Relaxed structures from a DFT study of an O vacancy near the interface of monoclinic HfO2(001) on amorphous SiO2

They can include metastable forms and reference structures, such as a clean host or a free molecule. Learned potentials proposed many of the starting structures, and made any amorphous part.

A periodic cell (Hf100O355Si78, charge +1, net moment 1 μB), relaxed in HSE06:
533
Lattice="11.5873 11.5557 0 -11.3424 11.5557 0 0 0 26.6217" pbc="T T T"
O 0.51 4.086 0.038
O 0.728 15.691 0.037
O -0.992 1.828 0.09
O 2.92 8.649 0.143
O 7.958 8.805 0.137
O -3.494 8.9 0.106
O -8.007 11.319 0.094
O -0.729 13.417 0.09
O 3.029 20.217 0.056
O 1.181 6.766 0.156
O 3.535 11.289 0.28
O 6.172 15.411 0.25
O -5.217 15.676 0.313
O 1.382 18.31 0.251
O -1.871 5.27 0.53
O 0.617 9.315 0.494
O -8.578 13.843 0.505
O 0.712 20.866 0.502
Hf -5.743 11.42 0.638
O -3.849 11.826 0.609
O 7.492 11.9 0.577
O -1.719 16.819 0.608
O -5.924 6.94 0.723
O 3.002 13.873 0.708
O 5.444 6.998 0.789
Hf 5.684 11.23 0.823
Hf -1.442 9.017 0.948
Hf 3.729 18.372 0.868
Hf 3.532 6.756 0.955
Hf -1.341 20.555 0.983
Hf 0.761 2.226 1.208
Hf -3.812 4.472 1.157
Hf 0.928 13.815 1.284
Hf -3.614 16.013 1.253
Hf -2.179 12.349 1.389
Hf 9.199 12.345 1.373
Hf -6.638 14.717 1.385
Hf 4.76 14.854 1.532
Hf 0.129 5.594 1.559
Hf -9.05 10.104 1.551
Hf 2.398 10.052 1.628
Hf 0.267 17.164 1.607
Hf 6.857 7.896 1.705
Hf -4.617 8.005 1.659
O 3.609 4.879 1.755
O -5.642 9.719 1.833
O -10.152 11.871 1.776
O 1.356 11.886 1.803
O -3.01 14.228 1.8
O 8.417 14.288 1.792
O 3.703 16.556 1.828
O -0.826 7.358 1.982
O 5.944 9.671 1.972
O -0.701 18.915 2.027
O 5.483 13.002 2.21
O -5.871 12.98 2.347
O -3.728 6.139 2.425
O -1.313 10.689 2.39
O 10.09 10.7 2.385
O 0.907 3.767 2.525
O -8.183 8.341 2.541
O -3.592 17.684 2.488
O 3.288 8.332 2.611
O 1.047 15.35 2.574
O -0.668 1.743 2.72
O 8.629 8.647 2.74
O -2.839 8.662 2.701
O -0.507 13.313 2.74
O 1.683 6.264 2.792
O -7.627 10.948 2.801
O 3.91 10.905 2.825
O -5.036 15.546 2.833
O 6.39 15.601 2.792
O 1.724 17.834 2.907
O -1.106 5.13 3.223
O 8.206 12.112 3.238
O -7.799 14.394 3.225
O 1.241 9.731 3.305
O -3.172 12.107 3.261
O -0.996 16.68 3.264
O 1.358 21.295 3.256
O 3.704 14.473 3.364
O 5.904 7.542 3.514
O -5.561 7.594 3.461
Hf -11.136 11.564 3.644
Hf 2.622 4.605 3.685
Hf -1.964 6.959 3.693
Hf -6.63 9.347 3.734
Hf 0.331 11.56 3.673
Hf -4.186 13.823 3.686
Hf 7.288 13.878 3.671
Hf -1.837 18.52 3.744
Hf 4.851 9.3 3.81
Hf 2.709 16.234 3.783
Hf -7.374 12.598 4.034
Hf 4.081 12.597 4.045
Hf -0.598 3.355 4.14
Hf -2.794 10.294 4.094
Hf 8.661 10.303 4.097
Hf 1.883 19.512 4.135
Hf -5.146 5.715 4.17
Hf 1.77 7.901 4.157
Hf -0.492 14.921 4.188
Hf -5.023 17.206 4.207
O -4.808 10.035 4.434
O -9.412 12.339 4.406
O 2.062 12.345 4.416
O -2.611 3.034 4.487
O 4.318 5.372 4.487
O 6.662 10.005 4.487
O -2.488 14.589 4.515
O 4.45 16.986 4.49
O -0.241 7.554 4.559
O -0.117 19.124 4.59
O -0.917 10.552 5.048
O 10.537 10.562 5.032
O -5.476 12.87 5.026
O 5.979 12.883 4.97
O 1.307 3.636 5.087
O -3.244 5.937 5.095
O -7.822 8.261 5.147
O 1.423 15.197 5.138
O -3.12 17.483 5.14
O 3.65 8.234 5.191
O -0.313 1.472 5.321
O -7.076 10.721 5.346
O -0.184 13.015 5.34
O 2.065 6.074 5.404
O -2.507 8.389 5.361
O 4.387 10.712 5.373
O -4.733 15.329 5.397
O 6.731 15.34 5.357
O 2.198 17.634 5.448
O -2.388 19.944 5.389
O -0.969 4.38 5.939
O 1.367 8.953 5.931
O -3.181 11.303 5.907
O 8.277 11.325 5.899
O 3.724 13.547 5.94
O -7.745 13.595 5.896
O 1.485 20.539 5.922
O -5.496 6.61 6.039
O -0.847 15.934 5.982
O 5.956 6.579 6.068
Hf 1.593 1.736 6.279
Hf -2.983 4.062 6.337
Hf -0.612 8.619 6.345
Hf -5.178 10.962 6.291
Hf 6.289 10.953 6.308
Hf 1.716 13.288 6.31
Hf 3.928 6.347 6.391
Hf -2.863 15.608 6.37
Hf 4.065 17.923 6.391
Hf -0.488 20.175 6.36
Hf -8.353 9.66 6.746
Hf -1.441 11.97 6.722
Hf 10.027 11.98 6.703
Hf -6.027 14.3 6.722
Hf 5.439 14.313 6.707
Hf 0.768 5.061 6.785
Hf -3.755 7.359 6.788
Hf 3.105 9.648 6.771
Hf 0.896 16.621 6.825
Hf -3.641 18.899 6.809
O -9.321 11.449 7.038
O 2.124 11.431 7.045
O 4.368 4.525 7.145
O -4.738 9.133 7.1
O 6.721 9.125 7.115
O -2.37 13.786 7.14
O 9.093 13.798 7.116
O 4.486 16.087 7.13
O -0.15 6.853 7.23
O -0.021 18.414 7.255
O -0.586 10.274 7.648
O 6.328 12.611 7.631
O -0.467 21.84 7.636
O 1.649 3.351 7.7
O -2.893 5.657 7.748
O -5.133 12.601 7.654
O 1.778 14.901 7.731
O 4.001 7.948 7.784
O -7.459 7.965 7.763
O -2.768 17.205 7.787
O 0.102 1.287 7.935
O -6.675 10.517 7.93
O 4.788 10.512 7.943
O 2.447 5.909 8.034
O -2.106 8.191 8.033
O 0.227 12.841 7.957
O -4.319 15.174 8.001
O 7.143 15.185 7.969
O -1.984 19.744 8.044
O 2.581 17.469 8.052
O 2.009 9.297 8.522
O -2.521 11.629 8.517
O 8.936 11.633 8.498
O -7.064 13.982 8.533
O 4.426 13.997 8.544
O 2.133 20.857 8.505
O -0.31 4.705 8.602
O -0.18 16.262 8.638
O -4.793 7.04 8.667
O 6.67 7.031 8.689
Hf -5.792 8.811 8.943
Hf -10.373 11.114 8.871
Hf 1.084 11.107 8.888
Hf -3.43 13.424 8.913
Hf 8.031 13.43 8.886
Hf 3.325 4.203 8.976
Hf 5.667 8.801 8.955
Hf 3.453 15.762 8.985
Hf -1.228 6.509 9.067
Hf -1.109 18.069 9.091
Hf -6.64 12.15 9.288
Hf 4.82 12.152 9.283
Hf 0.159 2.891 9.364
Hf -4.362 5.21 9.422
Hf -2.089 9.827 9.371
Hf 9.379 9.838 9.358
Hf 0.287 14.444 9.393
Hf 2.491 7.545 9.47
Hf -4.24 16.758 9.453
Hf 2.616 19.112 9.463
O -4.073 9.534 9.737
O 7.396 9.524 9.736
O -8.635 11.81 9.663
O 2.826 11.817 9.664
O -1.83 2.435 9.849
O 5.224 16.462 9.848
O 0.526 7.096 9.931
O -1.702 13.987 9.877
O -6.246 16.443 9.866
O 0.659 18.651 9.935
O -0.211 10.131 10.213
O 6.71 12.396 10.233
O -0.086 21.695 10.19
O 2.017 3.182 10.293
O -4.758 12.402 10.256
O 2.154 14.733 10.315
O -2.498 5.368 10.364
O -7.033 7.742 10.385
O 4.429 7.734 10.401
O -2.375 16.931 10.414
O 0.467 0.996 10.538
O -6.325 10.233 10.516
O 5.141 10.222 10.517
O -4.002 14.845 10.534
O 7.456 14.846 10.506
O 2.835 5.602 10.632
O 0.59 12.544 10.56
O 2.965 17.156 10.639
O -1.772 7.912 10.737
O -1.638 19.46 10.741
O 2.112 8.825 11.116
O -2.498 10.955 11.14
O 8.973 10.953 11.128
O -7.029 13.185 11.059
O 4.441 13.162 11.066
O 2.238 20.386 11.111
O -0.217 3.872 11.235
O -0.081 15.416 11.265
O -4.736 6.121 11.508
Hf -9.022 12.768 11.523
Hf 2.446 12.76 11.537
O -4.624 17.67 11.524
Hf -2.251 3.628 11.564
Hf 4.712 5.917 11.634
Hf 7.072 10.445 11.605
Hf -4.406 10.465 11.613
Hf -2.12 15.176 11.597
Hf 4.844 17.482 11.623
Hf 0.113 8.247 11.726
Hf 0.246 19.791 11.726
Hf -0.713 11.531 11.846
Hf 10.761 11.53 11.822
Hf 6.256 13.748 11.775
Hf -5.22 13.76 11.799
Hf -7.609 9.47 11.904
Hf 3.858 9.457 11.908
Hf 1.541 4.596 12.025
Hf 1.689 16.145 12.04
O -8.443 11.143 12.339
O 3.02 11.129 12.345
Hf -3.054 7.041 12.398
O -3.95 8.766 12.385
O 7.544 8.751 12.388
Hf -2.92 18.575 12.404
O -6.336 15.419 12.494
O 5.136 15.406 12.458
O 1.463 6.859 12.573
O 1.6 18.424 12.585
O -0.468 9.832 12.723
O -0.323 21.386 12.698
O 2.529 2.897 12.831
O -1.712 13.205 12.807
O 9.764 13.213 12.77
O -4.143 12.239 12.881
O 7.335 12.228 12.861
O 2.674 14.44 12.854
O -7.442 7.704 12.99
O 4.005 7.691 13.003
O -3.732 14.636 13.036
O 7.738 14.629 13.01
O -2.13 4.954 13.057
O -6.015 10.525 13.093
O 5.473 10.506 13.072
O -10.655 12.196 13.146
O -1.973 16.478 13.104
O -0.977 7.066 13.185
O 0.804 12.185 13.17
O -0.845 18.607 13.187
O 3.281 5.373 13.267
O 3.429 16.943 13.264
Si -7.366 14.681 13.542
Si 4.138 14.665 13.53
O 0.454 4.767 13.643
Si 2.715 6.865 13.592
O -6.584 13.171 13.589
O 4.908 13.153 13.592
Si 8.378 13.267 13.618
Si 2.861 18.433 13.592
Si -3.102 13.273 13.651
O 0.615 16.326 13.662
Si -0.897 5.567 13.933
Si -0.74 17.118 13.956
Si -6.326 11.631 14.237
Si 5.174 11.606 14.223
O 1.591 9.787 14.273
O 1.735 21.364 14.261
O -3.365 6.942 14.376
O -3.238 18.455 14.382
Si -10.645 11.261 14.456
Si 0.826 11.253 14.482
O 3.951 11.01 15.05
O 10.782 10.979 15.043
O 4.079 15.113 15.031
O 2.303 7.374 15.07
O -0.656 10.999 15.13
O -7.551 11.07 15.083
O -7.498 15.07 15.059
O 2.464 18.958 15.07
O 8.332 13.262 15.236
O -3.158 13.273 15.272
O 6.273 11.82 15.371
O -5.226 11.864 15.381
O -1.102 5.324 15.524
Si 1.621 8.767 15.546
Si 1.756 20.344 15.535
O -2.473 9.108 15.616
O 8.976 9.066 15.601
O -0.902 16.902 15.557
O 1.672 11.937 15.703
O -9.852 11.953 15.709
Si -3.211 7.66 15.792
Si -3.083 19.163 15.803
O 0.21 20.162 15.941
O 0.087 8.616 16
Si -0.968 21.29 16.009
Si -1.081 9.751 16.085
Si -4.482 13.01 16.223
Si 7.038 12.955 16.21
Si -8.582 11.137 16.307
Si 2.929 11.085 16.277
O 6.799 7.765 16.45
O -4.677 7.872 16.408
O -5.363 14.372 16.404
O 6.129 14.287 16.458
Si 4.738 15.137 16.488
Si -6.776 15.179 16.485
O -9.012 9.604 16.68
O 2.485 9.565 16.668
O 4.688 5.204 16.764
O 4.914 16.701 16.822
O -2.415 6.866 16.99
O -2.269 18.397 17.008
Si -1.212 5.792 17.065
Si -1.043 17.354 17.102
O 3.613 14.494 17.441
O 0.193 6.453 17.515
O 10.307 10.3 17.501
O 3.564 11.842 17.536
O -7.815 14.547 17.534
O -6.881 7.738 17.62
O -1.175 10.254 17.603
O -7.966 11.902 17.573
O 7.419 12.327 17.645
O 0.323 18.07 17.593
O 4.607 7.744 17.69
Si -5.388 8.39 17.739
O -4.195 12.424 17.697
Si 6.131 8.309 17.796
O 6.41 9.889 17.801
O -5.171 9.982 17.782
Si 4.363 17.735 17.943
Si 4.217 6.191 17.962
O -1.469 4.655 18.235
O 2.794 17.543 18.183
O 2.652 6.098 18.258
Si 3.181 13.215 18.307
O -1.278 16.191 18.254
Si -8.287 13.271 18.384
Si 7.115 11.071 18.643
O 1.483 1.753 18.709
Si -4.48 11.144 18.675
O 1.612 13.197 18.651
Si 1.169 6.365 18.793
Si 1.359 17.894 18.812
Si -1.444 10.579 19.149
Si 10.113 10.564 19.063
O 5.068 5.661 19.23
O 6.689 7.73 19.219
O -4.79 7.848 19.156
O 8.519 10.669 19.343
O -3.044 10.787 19.338
O 5.185 17.322 19.265
O 10.893 11.912 19.448
O -0.559 11.868 19.542
O 4.08 13.279 19.623
Si -0.766 4.36 19.699
O 0.654 5.139 19.717
O 1.092 7.734 19.653
O -7.403 13.296 19.717
Si -0.591 15.891 19.727
O 1.473 19.246 19.667
O -5.571 11.388 19.838
O 6.02 11.389 19.776
O 0.808 16.709 19.764
Si 0.382 1.471 19.864
Si 0.563 12.97 19.866
O -0.569 20.918 19.924
O -0.482 2.815 20.027
Si -5.27 6.597 20.046
O -0.254 14.346 20.033
Si 6.187 6.455 20.073
O -0.958 9.378 20.111
O -4.007 5.657 20.341
O -3.905 17.059 20.382
O -9.635 10.108 20.482
Si 5.055 12.4 20.544
Si 0.865 20.454 20.516
Si -6.549 12.341 20.687
Si 0.014 8.259 20.765
O -1.66 4.872 20.953
O -1.523 16.36 20.972
O 1.439 12.495 21.161
O -10.157 12.552 21.21
O 6.086 13.485 21.152
O 5.463 6.824 21.486
O -5.962 7.029 21.458
O 4.019 11.564 21.503
O -5.514 13.257 21.508
Si -3.114 5.122 21.568
Si -9.275 11.232 21.603
O -7.672 11.545 21.577
Si -2.986 16.545 21.603
O 5.284 15.967 21.785
O 0.901 8.876 21.983
O -6.12 15.749 21.966
Si 6.28 14.729 22.137
O -3.601 15.122 22.148
O 7.797 15.297 22.142
O 0.66 20.027 22.07
Si 2.609 12.042 22.189
Si -5.108 14.548 22.36
Si 5.128 17.432 22.476
Si 5.024 5.693 22.553
O -3.118 6.252 22.75
O -3.022 17.67 22.798
O -9.777 10.61 23.039
O 3.097 13.369 23.005
O 3.627 17.622 22.995
O 3.53 5.818 23.092
O 1.979 10.899 23.19
Si 0.995 9.591 23.414
Si 0.852 20.883 23.422
O 5.76 14.113 23.546
O -5.496 5.893 23.781
O -0.494 9.949 23.93
O -5.316 14.035 23.892
O -5.37 17.364 23.859
Si -4.09 6.627 24.004
Si 4.221 13.993 23.992
O -0.584 21.343 23.987
Si -3.975 18.112 24.051
O 7.116 8.129 24.282
O -4.312 8.194 24.273
O 10.232 12.235 24.334
O 1.572 16.803 24.293
O -0.206 2.957 24.403
O 1.664 4.74 24.356
O -1.068 12.326 24.357
O 0.214 14.538 24.394
Si 3.164 16.925 24.385
Si 3.194 5.18 24.55
O -3.043 10.404 24.46
O 8.247 10.384 24.52
O 3.71 15.407 24.503
O 1.495 8.568 24.58
O -7.839 12.969 24.581
O 1.456 19.956 24.602
O -0.832 5.45 24.753
Si -1.532 10.821 24.788
Si 9.776 10.75 24.809
O -0.887 16.854 24.792
Si -6.57 13.98 24.883
O -7.26 15.427 24.921
Si 0.302 4.351 25.051
Si 0.442 15.997 25.06
Si -0.38 1.591 25.198
Si -0.064 13.205 25.219
O -3.399 5.998 25.347
Si 7.266 9.366 25.326
Si -4.105 9.465 25.268
O 4.241 12.973 25.255
O -3.308 17.575 25.444
O -5.436 10.27 25.645
O 3.456 6.215 25.707
O -10.229 12.605 25.684
O 1.454 12.674 25.72
O 3.671 17.701 25.662
Si -1.833 6.181 25.783
O 5.926 10.105 25.795
Si -1.74 17.704 25.847
O -1.364 7.688 25.995
Si -8.59 12.635 25.979
O -1.189 19.185 26.046
Si 1.444 8.253 26.164
Si 3.019 12.649 26.237
Si 1.517 19.781 26.197
O -6.152 13.371 26.35
O -1.423 10.794 26.411
O 9.927 10.757 26.432
